Relaxed point defects in Mg3RuI8 (P63mc)

Each is one defect in a periodic cell, named by the atoms that it adds and removes. Nearby atoms may have rearranged, and its site needn't be the most stable one. Unless it was free, the lattice is the bulk crystal's, which may come from another functional.

Li in place of one Mg atom (I48LiMg17Ru6, charge +1), relaxed in r2SCAN+rVV10:
72
Lattice="0 0 13.4851 12.3009 7.102 0 0 14.2039 0" pbc="T T T"
Ru 4.085 2.364 0
Mg 4.083 9.466 0.001
Ru 8.189 9.467 0
Mg 2.045 13.034 0.003
Mg 6.202 13.016 0.01
Li 10.231 12.992 0.01
Mg 8.22 16.508 0.004
Mg 10.235 20.111 0.001
I 2.158 3.471 1.584
I 8.178 7.224 1.576
I 0.009 7.274 1.582
I 10.093 10.529 1.599
I 1.913 10.587 1.582
I 6.251 10.564 1.586
I 4.097 14.343 1.575
I 6.017 17.665 1.574
I 10.368 17.683 1.582
I 4.084 7.083 1.695
I 12.289 7.104 1.701
I 8.185 14.203 1.711
I 0 9.474 5.068
I 8.201 9.466 5.07
I 4.101 16.569 5.066
I 0.002 2.502 5.164
I 1.922 5.844 5.161
I 6.267 5.851 5.165
I 10.129 5.852 5.171
I 4.1 9.602 5.164
I 6.025 12.945 5.164
I 2.168 12.956 5.166
I 10.37 12.953 5.16
I 8.204 16.706 5.163
Mg 4.095 4.727 6.747
Mg 2.04 8.285 6.748
Ru 4.096 11.834 6.745
Mg 8.203 11.834 6.75
Ru 12.295 11.834 6.743
Mg 6.15 15.386 6.749
Ru 8.197 18.934 6.746
Mg 2.051 1.187 6.752
Mg 6.152 8.287 6.753
Mg 10.247 8.292 6.755
Mg 0 11.832 6.753
Mg 10.253 15.384 6.75
I 1.923 3.62 8.323
I 6.271 3.621 8.329
I 8.198 6.958 8.327
I 2.171 10.721 8.331
I 6.025 10.724 8.324
I 10.373 10.726 8.332
I 4.097 14.062 8.325
I 12.298 14.059 8.325
I 10.125 17.824 8.324
I 4.09 7.098 8.455
I 12.293 7.099 8.463
I 8.195 14.199 8.46
I 4.083 11.845 11.82
I 12.278 11.83 11.808
I 8.178 18.923 11.816
I 2.156 1.263 11.903
I 4.066 4.581 11.898
I 6.255 8.339 11.901
I 10.109 8.337 11.896
I 1.916 8.359 11.892
I 8.16 11.653 11.887
I 6.009 15.456 11.897
I 10.384 15.498 11.889
I 12.294 18.8 11.899
Mg 1.966 5.909 13.478
Mg 6.124 5.888 13.482
Mg 12.252 9.523 13.483
Ru 12.289 16.562 13.482

Li in place of one Mg atom (I48LiMg17Ru6, atomic moments summing to 0.9 μB), relaxed in r2SCAN+rVV10:
72
Lattice="0 0 13.4851 12.3009 7.102 0 0 14.2039 0" pbc="T T T"
Mg 6.219 13.032 0
Li 10.251 13.021 -0.001
Mg 8.226 16.514 0.002
I 2.173 3.482 1.582
I 8.2 7.236 1.567
I 0.034 7.282 1.579
I 10.126 10.542 1.588
I 1.938 10.598 1.578
I 6.27 10.58 1.571
I 4.114 14.34 1.562
I 6.044 17.679 1.568
I 10.381 17.695 1.573
I 4.114 7.107 1.691
I 0.017 14.211 1.69
I 8.201 14.214 1.712
I 4.104 16.57 5.047
I 0.003 9.478 5.057
I 8.205 9.468 5.056
I 0.002 2.496 5.158
I 1.937 5.854 5.156
I 6.265 5.859 5.16
I 10.14 5.857 5.163
I 4.1 9.601 5.161
I 2.164 12.96 5.161
I 6.036 12.952 5.159
I 10.368 12.956 5.157
I 8.21 16.705 5.158
Mg 2.056 1.19 6.738
Ru 0.002 4.735 6.733
Mg 4.1 4.729 6.734
Ru 8.2 4.735 6.734
Mg 2.045 8.287 6.741
Mg 6.155 8.291 6.741
Mg 10.251 8.294 6.745
Mg 0.003 11.837 6.746
Ru 4.1 11.838 6.735
Mg 8.206 11.838 6.74
Mg 6.154 15.389 6.734
Mg 10.256 15.387 6.741
I 1.94 3.617 8.307
I 6.266 3.619 8.309
I 0.003 6.968 8.31
I 8.202 6.97 8.312
I 2.168 10.72 8.316
I 6.036 10.724 8.307
I 10.37 10.723 8.315
I 4.104 14.073 8.308
I 10.135 17.825 8.309
I 0 0.004 8.462
I 4.1 7.102 8.453
I 8.2 14.206 8.458
I 0.003 4.736 11.796
I 8.204 4.736 11.814
I 4.106 11.841 11.809
I 2.169 1.258 11.895
I 4.092 4.604 11.898
I 6.273 8.345 11.899
I 10.135 8.34 11.892
I 1.939 8.359 11.899
I 0.008 11.708 11.892
I 8.175 11.67 11.877
I 6.031 15.457 11.89
I 10.394 15.503 11.889
Ru 4.103 2.373 13.477
Mg 1.987 5.904 13.478
Mg 6.142 5.893 13.481
Ru 0.008 9.474 13.478
Mg 4.103 9.474 13.481
Ru 8.214 9.481 13.474
Mg 12.284 9.534 13.472
Mg 2.07 13.043 13.477
Mg 10.257 20.122 13.483

Li in place of one Mg atom (I128LiMg47Ru16, charge -1), relaxed in r2SCAN+rVV10:
192
Lattice="-12.3009 -7.102 -13.4851 -12.3009 -7.102 13.4851 -8.2006 14.2039 -13.4851" pbc="T T T"
I -22.663 5.852 -21.806
I -18.341 5.855 -21.811
Mg -18.446 1.18 -20.222
Mg -20.499 4.73 -20.229
Ru -16.401 4.739 -20.234
I -26.536 3.614 -18.653
I -22.665 3.616 -18.657
I -18.334 3.618 -18.657
I -14.471 3.62 -18.653
I -16.405 6.973 -18.656
I -16.399 -0.003 -18.51
I -20.501 -2.36 -15.165
I -16.399 4.724 -15.165
I -12.302 11.827 -15.181
I -16.419 -2.53 -15.072
I -26.761 1.248 -15.061
I -18.569 1.248 -15.073
I -22.449 1.251 -15.069
I -14.222 1.276 -15.066
I -20.509 4.605 -15.072
I -12.299 4.633 -15.069
I -18.342 8.344 -15.061
I -14.465 8.351 -15.058
Ru -16.416 -4.758 -13.492
Mg -12.348 -4.649 -13.489
Mg -26.655 -1.18 -13.484
Mg -22.528 -1.185 -13.485
Mg -18.357 -1.189 -13.485
Li -14.34 -1.184 -13.478
Mg -16.353 2.285 -13.483
Mg -24.602 2.372 -13.486
Ru -20.501 2.365 -13.499
Ru -12.288 2.388 -13.489
Mg -22.552 5.909 -13.488
Mg -18.435 5.893 -13.489
Mg -14.356 5.897 -13.483
Mg -10.253 5.908 -13.482
Mg -12.301 9.474 -13.484
I -16.404 -7 -11.905
I -14.481 -3.651 -11.913
I -22.672 -3.622 -11.912
I -18.343 -3.63 -11.912
I -28.693 0.13 -11.91
I -20.492 0.127 -11.932
I -12.276 0.157 -11.913
I -26.761 3.483 -11.909
I -22.437 3.483 -11.918
I -18.558 3.477 -11.932
I -14.23 3.492 -11.911
I -10.343 3.501 -11.902
I -16.403 7.236 -11.908
I -10.132 10.586 -11.919
I -12.299 -7.099 -11.782
I -24.601 -0.001 -11.772
I -20.498 7.095 -11.776
I -12.3 7.114 -11.767
I -16.424 0.012 -11.745
I -24.607 -4.733 -8.434
I -16.405 -4.742 -8.431
I -8.202 -4.732 -8.435
I -20.499 2.367 -8.442
I -12.301 2.373 -8.435
I -16.399 9.469 -8.44
I -8.195 9.464 -8.436
I -18.342 -8.353 -8.319
I -28.7 -4.602 -8.321
I -20.506 -4.606 -8.318
I -12.3 -4.607 -8.322
I -18.567 -1.254 -8.327
I -14.237 -1.252 -8.331
I -26.763 -1.245 -8.324
I -22.442 -1.25 -8.322
I -10.367 -1.25 -8.323
I -24.604 2.501 -8.326
I -16.402 2.503 -8.324
I -8.202 2.496 -8.324
I -6.262 5.848 -8.322
I -18.337 5.853 -8.323
I -14.462 5.855 -8.32
I -10.141 5.855 -8.323
I -12.299 9.6 -8.323
Mg -16.399 -2.371 -6.756
Mg -18.451 1.182 -6.753
Mg -14.347 1.181 -6.756
Mg -20.504 -9.474 -6.74
Ru -16.401 -9.471 -6.746
Mg -26.649 -5.919 -6.731
Mg -22.561 -5.917 -6.737
Mg -18.447 -5.915 -6.74
Mg -14.356 -5.915 -6.746
Mg -10.252 -5.914 -6.745
Mg -24.606 -2.372 -6.737
Ru -20.503 -2.365 -6.747
Ru -12.304 -2.368 -6.747
Mg -8.208 -2.368 -6.743
Mg -26.659 1.188 -6.745
Mg -22.546 1.188 -6.749
Mg -10.259 1.186 -6.748
Mg -6.151 1.189 -6.738
Mg -20.5 4.731 -6.744
Ru -16.401 4.734 -6.746
Mg -12.301 4.726 -6.743
Ru -8.203 4.733 -6.749
Mg -14.356 8.287 -6.743
Mg -10.244 8.285 -6.743
I -24.602 -7.239 -5.169
I -16.4 -7.239 -5.165
I -22.441 -3.481 -5.168
I -18.566 -3.48 -5.17
I -14.24 -3.486 -5.169
I -10.368 -3.485 -5.167
I -6.038 -3.486 -5.17
I -20.5 -0.128 -5.171
I -12.304 -0.134 -5.17
I -22.666 3.618 -5.173
I -18.336 3.613 -5.172
I -14.467 3.612 -5.169
I -10.138 3.617 -5.169
I -6.272 3.618 -5.171
I -16.403 6.971 -5.167
I -8.198 6.968 -5.17
I -20.503 -7.1 -5.028
I -12.303 -7.104 -5.026
I -24.603 0.01 -5.033
I -16.4 -0.002 -5.034
I -8.208 0.001 -5.029
I -12.302 7.103 -5.03
I -24.585 -9.481 -1.713
I -16.401 -9.465 -1.691
I -20.492 -2.36 -1.693
I -12.299 -2.371 -1.691
I -16.401 4.735 -1.688
I -22.445 -12.952 -1.564
I -20.507 -9.596 -1.565
I -14.462 -5.854 -1.583
I -22.662 -5.842 -1.581
I -18.334 -5.848 -1.58
I -16.4 -2.495 -1.579
I -8.202 -2.505 -1.58
I -18.557 1.247 -1.58
I -14.243 1.247 -1.581
I -10.37 1.248 -1.577
I -6.064 1.229 -1.587
I -2.171 1.238 -1.581
I -22.435 1.25 -1.577
I -20.501 4.602 -1.587
I -12.299 4.605 -1.573
Ru -20.5 -11.836 -0.001
Mg -22.648 -8.291 -0.007
Mg -18.468 -8.287 0.001
Mg -20.52 -4.74 -0.001
Ru -16.396 -4.734 -0.007
Mg -12.301 -4.74 0
Ru -8.205 -4.737 -0.002
Mg -18.46 -1.186 0.003
Mg -14.349 -1.187 0
Mg -10.247 -1.186 0
Mg -6.142 -1.178 0
Mg -2.052 -1.167 -0.002
Ru -20.496 2.369 -0.007
Mg -16.401 2.375 0.002
Ru -12.306 2.365 -0.003
Mg -8.186 2.383 -0.003
Mg -18.46 5.936 0.001
I -22.43 -10.723 1.577
I -16.396 -6.971 1.566
I -18.333 -3.617 1.567
I -14.463 -3.616 1.575
I -10.143 -3.62 1.574
I -6.271 -3.619 1.573
I -20.502 0.139 1.575
I -12.303 0.127 1.571
I -18.561 3.488 1.571
I -14.237 3.485 1.578
I -20.501 -7.104 1.699
I -16.402 0 1.717
I -8.209 -0.002 1.716
I -16.403 -4.738 5.051
I -18.342 -8.35 5.166
I -14.465 -8.346 5.165
I -12.298 -4.609 5.161
I -14.24 -1.249 5.162
I -10.361 -1.247 5.159
Ru -16.403 -9.467 6.738
Mg -14.355 -5.911 6.75
Mg -10.246 -5.914 6.744
Ru -12.3 -2.368 6.735
Mg -16.399 -2.373 6.753
I -16.405 -7.237 8.317
I -14.234 -3.485 8.316
I -10.363 -3.486 8.31
I -12.3 -7.102 8.458
